Relaxed surfaces of SiHfAs (P4/nmm)

Miller indices refer to the conventional cell with roughly a = 3.6 Å, c = 8.1 Å. A slab's termination, or an adsorbate's site, needn't be the most stable one. Unless it was free, the lattice is the bulk crystal's, which may come from another functional.

A (001) slab (4 As, 4 Hf and 4 Si atoms), relaxed in RPBE:
12
Lattice="3.6204 0 0 0 3.6204 0 0 0 29.7669" pbc="T T F"
As 2.715 2.715 7.61
Hf 0.905 0.905 8.531
Si 2.715 0.905 10.725
Si 0.905 2.715 10.725
Hf 2.715 2.715 12.891
As 0.905 0.905 13.926
As 2.715 2.715 15.841
Hf 0.905 0.905 16.875
Si 2.715 0.905 19.041
Si 0.905 2.715 19.041
Hf 2.715 2.715 21.235
As 0.905 0.905 22.157

A (001) slab with H added as an adsorbate (16 As, 1 H, 16 Hf and 16 Si atoms), relaxed in RPBE with the first 24 atoms held:
49
Lattice="7.2408 0 0 0 7.2408 0 0 0 29.7669" pbc="T T F"
As 2.715 2.715 6.36
As 6.336 2.715 6.36
As 2.715 6.336 6.36
As 6.336 6.336 6.36
Hf 0.905 0.905 7.281
Hf 4.525 0.905 7.281
Hf 0.905 4.525 7.281
Hf 4.525 4.525 7.281
Si 2.715 0.905 9.475
Si 6.336 0.905 9.475
Si 0.905 2.715 9.475
Si 4.525 2.715 9.475
Si 2.715 4.525 9.475
Si 6.336 4.525 9.475
Si 0.905 6.336 9.475
Si 4.525 6.336 9.475
Hf 2.715 2.715 11.641
Hf 6.336 2.715 11.641
Hf 2.715 6.336 11.641
Hf 6.336 6.336 11.641
As 0.905 0.905 12.676
As 4.525 0.905 12.676
As 0.905 4.525 12.676
As 4.525 4.525 12.676
As 2.715 2.715 14.588
As 6.336 2.715 14.588
As 2.715 6.336 14.588
As 6.336 6.336 14.588
Hf 0.905 0.905 15.622
Hf 4.525 0.905 15.625
Hf 0.905 4.525 15.625
Hf 4.525 4.525 15.616
Si 2.705 0.905 17.798
Si 6.346 0.905 17.798
Si 0.905 2.705 17.798
Si 4.525 2.722 17.784
Si 2.722 4.525 17.784
Si 6.329 4.525 17.784
Si 0.905 6.346 17.798
Si 4.525 6.329 17.784
Hf 2.734 2.734 19.987
Hf 6.317 2.734 19.987
Hf 2.734 6.317 19.987
Hf 6.317 6.317 19.987
As 4.525 0.905 20.883
As 0.905 4.525 20.883
As 0.905 0.905 21.046
As 4.525 4.525 20.963
H 0.905 0.905 22.572

A (001) slab with OH added as an adsorbate (16 As, 1 H, 16 Hf, 1 O and 16 Si atoms), relaxed in RPBE with the first 24 atoms held:
50
Lattice="7.2408 0 0 0 7.2408 0 0 0 29.7669" pbc="T T F"
As 2.715 2.715 6.36
As 6.336 2.715 6.36
As 2.715 6.336 6.36
As 6.336 6.336 6.36
Hf 0.905 0.905 7.281
Hf 4.525 0.905 7.281
Hf 0.905 4.525 7.281
Hf 4.525 4.525 7.281
Si 2.715 0.905 9.475
Si 6.336 0.905 9.475
Si 0.905 2.715 9.475
Si 4.525 2.715 9.475
Si 2.715 4.525 9.475
Si 6.336 4.525 9.475
Si 0.905 6.336 9.475
Si 4.525 6.336 9.475
Hf 2.715 2.715 11.641
Hf 6.336 2.715 11.641
Hf 2.715 6.336 11.641
Hf 6.336 6.336 11.641
As 0.905 0.905 12.676
As 4.525 0.905 12.676
As 0.905 4.525 12.676
As 4.525 4.525 12.676
As 2.715 2.714 14.591
As 6.337 2.714 14.59
As 2.715 6.335 14.591
As 6.337 6.335 14.59
Hf 0.905 0.904 15.62
Hf 4.527 0.904 15.628
Hf 0.905 4.525 15.629
Hf 4.527 4.525 15.616
Si 2.702 0.904 17.8
Si 6.349 0.904 17.801
Si 0.905 2.702 17.797
Si 4.527 2.72 17.789
Si 2.722 4.525 17.786
Si 6.331 4.525 17.789
Si 0.905 6.347 17.797
Si 4.527 6.329 17.789
Hf 2.747 2.737 19.984
Hf 6.305 2.734 19.989
Hf 2.746 6.312 19.984
Hf 6.305 6.315 19.99
As 0.908 0.905 20.949
As 4.522 0.904 20.929
As 0.906 4.524 20.855
As 4.525 4.525 21.048
O 0.793 0.909 22.808
H 1.701 0.902 23.162

A (001) slab with OH added as an adsorbate (16 As, 1 H, 16 Hf, 1 O and 16 Si atoms), relaxed in RPBE with the first 24 atoms held:
50
Lattice="7.2408 0 0 0 7.2408 0 0 0 29.7669" pbc="T T F"
As 2.715 2.715 6.36
As 6.336 2.715 6.36
As 2.715 6.336 6.36
As 6.336 6.336 6.36
Hf 0.905 0.905 7.281
Hf 4.525 0.905 7.281
Hf 0.905 4.525 7.281
Hf 4.525 4.525 7.281
Si 2.715 0.905 9.475
Si 6.336 0.905 9.475
Si 0.905 2.715 9.475
Si 4.525 2.715 9.475
Si 2.715 4.525 9.475
Si 6.336 4.525 9.475
Si 0.905 6.336 9.475
Si 4.525 6.336 9.475
Hf 2.715 2.715 11.641
Hf 6.336 2.715 11.641
Hf 2.715 6.336 11.641
Hf 6.336 6.336 11.641
As 0.905 0.905 12.676
As 4.525 0.905 12.676
As 0.905 4.525 12.676
As 4.525 4.525 12.676
As 2.712 2.714 14.617
As 6.329 2.713 14.585
As 2.712 6.329 14.585
As 6.33 6.331 14.583
Hf 0.892 0.892 15.613
Hf 4.531 0.891 15.617
Hf 0.89 4.532 15.618
Hf 4.531 4.532 15.62
Si 4.535 2.708 17.742
Si 2.709 4.536 17.741
Si 2.707 0.891 17.753
Si 6.332 0.884 17.814
Si 0.89 2.707 17.752
Si 6.331 4.528 17.798
Si 0.884 6.333 17.814
Si 4.528 6.331 17.8
Hf 2.707 2.704 19.862
Hf 6.376 2.69 19.969
Hf 2.695 6.384 19.971
Hf 6.382 6.389 20.409
As 4.498 4.5 20.575
As 4.471 0.991 20.838
As 0.985 4.477 20.793
As 1.01 1.014 21.091
O 6.229 6.209 22.404
H 6.738 6.715 23.053
